Relaxed structures from a DFT study of Ru(tmm)(CO)3 adsorbed on Ru(0001) precovered with 3.1 tmm per nm²

They can include metastable forms and reference structures, such as a clean host or a free molecule. Learned potentials proposed many of the starting structures, and made any amorphous part.

A slab (C27H36O3Ru101), relaxed in rev-vdW-DF2 with the first 50 atoms held:
167
Lattice="13.5531 0 0 -6.7765 11.7373 0 0 0 27.5" pbc="T T F"
Ru 0 1.565 6
Ru 2.711 1.565 6
Ru 5.421 1.565 6
Ru 8.132 1.565 6
Ru 10.842 1.565 6
Ru -1.355 3.912 6
Ru 1.355 3.912 6
Ru 4.066 3.912 6
Ru 6.777 3.912 6
Ru 9.487 3.912 6
Ru -2.711 6.26 6
Ru 0 6.26 6
Ru 2.711 6.26 6
Ru 5.421 6.26 6
Ru 8.132 6.26 6
Ru -4.066 8.607 6
Ru -1.355 8.607 6
Ru 1.355 8.607 6
Ru 4.066 8.607 6
Ru 6.776 8.607 6
Ru -5.421 10.955 6
Ru -2.711 10.955 6
Ru 0 10.955 6
Ru 2.711 10.955 6
Ru 5.421 10.955 6
Ru 1.355 0.782 8.138
Ru 4.066 0.782 8.138
Ru 6.777 0.782 8.138
Ru 9.487 0.782 8.138
Ru 12.198 0.782 8.138
Ru 0 3.13 8.138
Ru 2.711 3.13 8.138
Ru 5.421 3.13 8.138
Ru 8.132 3.13 8.138
Ru 10.843 3.13 8.138
Ru -1.355 5.477 8.138
Ru 1.355 5.477 8.138
Ru 4.066 5.477 8.138
Ru 6.777 5.477 8.138
Ru 9.487 5.477 8.138
Ru -2.711 7.825 8.138
Ru 0 7.825 8.138
Ru 2.711 7.825 8.138
Ru 5.421 7.825 8.138
Ru 8.132 7.825 8.138
Ru -4.066 10.172 8.138
Ru -1.355 10.172 8.138
Ru 1.355 10.172 8.138
Ru 4.066 10.172 8.138
Ru 6.777 10.172 8.138
Ru 0.004 1.57 10.232
Ru 8.14 1.556 10.229
Ru 0.01 10.95 10.244
Ru 2.71 10.945 10.237
Ru 2.691 1.542 10.302
Ru 5.393 1.584 10.252
Ru 10.855 1.565 10.263
Ru -1.367 3.929 10.268
Ru 1.388 3.902 10.268
Ru 4.055 3.912 10.299
Ru 6.766 3.92 10.273
Ru 9.5 3.918 10.265
Ru -2.712 6.26 10.264
Ru -0.004 6.26 10.26
Ru 2.722 6.252 10.258
Ru 5.419 6.25 10.265
Ru 8.136 6.266 10.262
Ru -4.064 8.613 10.327
Ru -1.361 8.591 10.254
Ru 1.35 8.623 10.259
Ru 4.07 8.599 10.251
Ru 6.785 8.59 10.28
Ru -5.411 10.963 10.295
Ru -2.728 10.964 10.257
Ru 5.427 10.956 10.278
Ru 6.726 0.827 12.292
Ru 9.453 0.839 12.281
Ru 5.402 3.124 12.316
Ru 8.144 3.088 12.276
Ru 0.025 3.178 12.276
Ru 1.372 5.473 12.289
Ru 0.047 7.834 12.333
Ru 2.71 7.921 12.308
Ru -1.305 10.149 12.276
Ru 6.742 10.117 12.335
Ru 4.065 10.175 12.295
Ru 1.344 0.782 12.439
Ru 4.063 0.828 12.395
Ru 12.132 0.753 12.423
Ru 10.873 3.128 12.388
Ru 6.756 5.426 12.372
Ru 9.493 5.431 12.368
Ru -1.315 5.472 12.365
Ru 4.004 5.522 12.388
Ru -2.679 7.807 12.39
Ru 5.431 7.81 12.352
Ru 8.142 7.761 12.393
Ru 1.344 10.269 12.384
Ru 2.717 3.09 12.502
Ru -4.06 10.144 12.532
C -2.526 10.971 13.836
C -0.153 1.829 13.956
C -5.489 10.774 13.952
C 8.788 1.566 14.175
H 0.172 2.914 14.157
H 8.446 2.626 14.309
C 2.989 8.645 14.307
O -1.499 10.401 14.323
C 7.683 0.655 14.374
H 0.628 1.194 14.407
C 6.392 1.22 14.438
C 12.045 1.614 14.443
C 3.859 7.507 14.416
O 7.073 10.172 14.441
C 11.284 2.847 14.529
C 6.829 5.165 14.516
C 9.255 5.212 14.489
C -1.009 5.638 14.484
C 8.029 5.984 14.511
C 3.447 6.113 14.453
C -1.068 7.072 14.47
C 8.113 7.436 14.543
C -2.333 7.751 14.528
C 0.159 7.784 14.471
C 5.244 7.846 14.487
H 3.569 9.579 14.456
C 1.228 10.984 14.499
C 11.648 0.26 14.593
H 6.351 2.293 14.664
H 2.398 5.938 14.724
Ru 2.756 0.073 14.846
C 2.565 3.186 14.777
H -1.592 3.632 14.832
H 7.033 4.137 14.833
H 9.107 4.188 14.82
H -0.043 5.232 14.824
H 0.993 7.189 14.843
H 5.599 0.64 14.875
H 9.603 1.409 14.873
H 3.487 3.755 14.906
H -4.513 7.833 14.935
H 2.068 8.682 14.871
H -2.28 8.76 14.924
H 0.115 8.793 14.869
H 5.443 8.854 14.853
H 2.22 10.84 14.932
H 5.636 11.289 14.9
H 10.652 0.029 14.96
H 1.708 3.847 14.967
H -1.841 5.188 15.014
H 5.924 5.523 14.993
H 10.099 5.648 15.011
H 5.847 7.107 14.986
H -3.085 7.163 15.032
H 7.292 8.002 14.95
H 0.469 10.413 15.03
H 4.099 5.473 15.06
H 10.412 2.861 15.179
C 2.611 2.078 15.774
H 4.76 2.084 15.801
H 0.493 1.606 16.201
C 3.878 1.579 16.178
C -3.864 10.621 16.272
C 1.537 1.358 16.375
O -3.78 9.832 17.117
H 3.99 1.129 17.165
H 1.725 0.919 17.356

A slab (C27H36O3Ru101), relaxed in rev-vdW-DF2 with the first 50 atoms held:
167
Lattice="13.5531 0 0 -6.7765 11.7373 0 0 0 27.5" pbc="T T F"
Ru 0 1.565 6
Ru 2.711 1.565 6
Ru 5.421 1.565 6
Ru 8.132 1.565 6
Ru 10.842 1.565 6
Ru -1.355 3.912 6
Ru 1.355 3.912 6
Ru 4.066 3.912 6
Ru 6.777 3.912 6
Ru 9.487 3.912 6
Ru -2.711 6.26 6
Ru 0 6.26 6
Ru 2.711 6.26 6
Ru 5.421 6.26 6
Ru 8.132 6.26 6
Ru -4.066 8.607 6
Ru -1.355 8.607 6
Ru 1.355 8.607 6
Ru 4.066 8.607 6
Ru 6.776 8.607 6
Ru -5.421 10.955 6
Ru -2.711 10.955 6
Ru 0 10.955 6
Ru 2.711 10.955 6
Ru 5.421 10.955 6
Ru 1.355 0.782 8.138
Ru 4.066 0.782 8.138
Ru 6.777 0.782 8.138
Ru 9.487 0.782 8.138
Ru 12.198 0.782 8.138
Ru 0 3.13 8.138
Ru 2.711 3.13 8.138
Ru 5.421 3.13 8.138
Ru 8.132 3.13 8.138
Ru 10.843 3.13 8.138
Ru -1.355 5.477 8.138
Ru 1.355 5.477 8.138
Ru 4.066 5.477 8.138
Ru 6.777 5.477 8.138
Ru 9.487 5.477 8.138
Ru -2.711 7.825 8.138
Ru 0 7.825 8.138
Ru 2.711 7.825 8.138
Ru 5.421 7.825 8.138
Ru 8.132 7.825 8.138
Ru -4.066 10.172 8.138
Ru -1.355 10.172 8.138
Ru 1.355 10.172 8.138
Ru 4.066 10.172 8.138
Ru 6.777 10.172 8.138
Ru 0.009 1.552 10.259
Ru 2.715 1.566 10.272
Ru 5.427 1.565 10.285
Ru 8.121 1.557 10.268
Ru 10.85 1.578 10.256
Ru -1.349 3.927 10.266
Ru 1.353 3.924 10.268
Ru 4.074 3.92 10.262
Ru 6.766 3.916 10.262
Ru 9.483 3.919 10.271
Ru 5.423 6.25 10.263
Ru -2.704 6.266 10.282
Ru -0.001 6.262 10.262
Ru 2.707 6.254 10.285
Ru 8.128 6.265 10.285
Ru -4.065 8.605 10.264
Ru -1.356 8.607 10.264
Ru 1.347 8.61 10.279
Ru 4.063 8.602 10.272
Ru 6.787 8.603 10.269
Ru -5.411 10.942 10.265
Ru -2.709 10.946 10.281
Ru -0.004 10.956 10.26
Ru 2.696 10.953 10.264
Ru 5.405 10.954 10.259
Ru 1.382 0.783 12.304
Ru 4.071 0.779 12.317
Ru 12.197 0.784 12.282
Ru 2.709 3.118 12.303
Ru 8.142 3.133 12.301
Ru 10.826 3.151 12.301
Ru 9.491 5.482 12.317
Ru 2.708 7.821 12.318
Ru 5.412 7.83 12.305
Ru 4.052 10.149 12.305
Ru 6.827 0.806 12.372
Ru 9.549 0.82 12.36
Ru 0.003 3.057 12.365
Ru 5.378 3.114 12.377
Ru -1.365 5.419 12.368
Ru 1.356 5.423 12.372
Ru 6.815 5.442 12.376
Ru 4.078 5.517 12.374
Ru -2.725 7.825 12.381
Ru 0.01 7.814 12.38
Ru 8.082 7.855 12.372
Ru -4.111 10.21 12.364
Ru -1.346 10.185 12.378
Ru 1.412 10.193 12.359
Ru 6.715 10.21 12.365
C 7.487 1.021 14.444
C -1.331 4.695 14.435
C 1.227 4.766 14.449
C 7.573 8.31 14.449
C -4.76 10.563 14.427
C 2.074 10.595 14.403
C 8.778 0.323 14.461
C 9.988 1.081 14.52
C 0.006 2.585 14.528
C 5.028 3.271 14.513
C -0.033 4.012 14.472
C 5.443 4.661 14.494
C 6.854 5.013 14.504
C 4.444 5.714 14.497
C -2.621 7.899 14.535
C -0.109 7.886 14.529
C -1.363 8.615 14.512
C 7.552 9.779 14.47
C -1.339 10.064 14.529
C 6.301 10.465 14.525
H -2.163 4.023 14.714
H 3.081 10.225 14.672
H -4.931 11.621 14.7
H 10.891 0.558 14.848
H 7.606 2.069 14.76
H 3.98 3.114 14.804
H 2.072 4.131 14.759
H 7.528 4.195 14.793
H 4.836 6.699 14.779
H 6.6 7.896 14.759
H -0.9 2.074 14.867
H 0.937 2.118 14.867
H 9.92 2.119 14.861
H -2.598 6.889 14.948
H 0.744 8.433 14.932
H -3.448 8.474 14.941
H 5.424 9.899 14.858
H -0.421 10.478 14.937
H -2.217 10.562 14.945
H 6.313 11.506 14.862
H 6.671 0.552 15.009
H 5.695 2.574 15.024
H 3.514 5.492 15.027
H -1.39 5.601 15.046
H 1.244 5.709 15.011
H 7.109 5.941 15.022
H -0.18 6.887 14.952
H 8.38 7.822 15.011
H 1.337 10.075 15.022
H -3.945 10.172 15.043
H 2.492 7.985 15.982
H 4.274 8.472 16.033
C 3.381 8.175 16.586
O 11.569 0.026 17.552
O 0.314 10.628 17.654
C 3.545 7.472 17.825
C 1.339 10.184 17.941
C 4.115 10.896 17.901
H 1.41 7.069 18.01
H 5.596 8.164 18.082
Ru 3.026 9.407 18.425
C 2.332 7.264 18.561
C 4.679 7.88 18.601
H 2.387 6.842 19.566
H 4.803 7.481 19.608
C 2.916 9.83 20.297
O 2.865 10.043 21.428
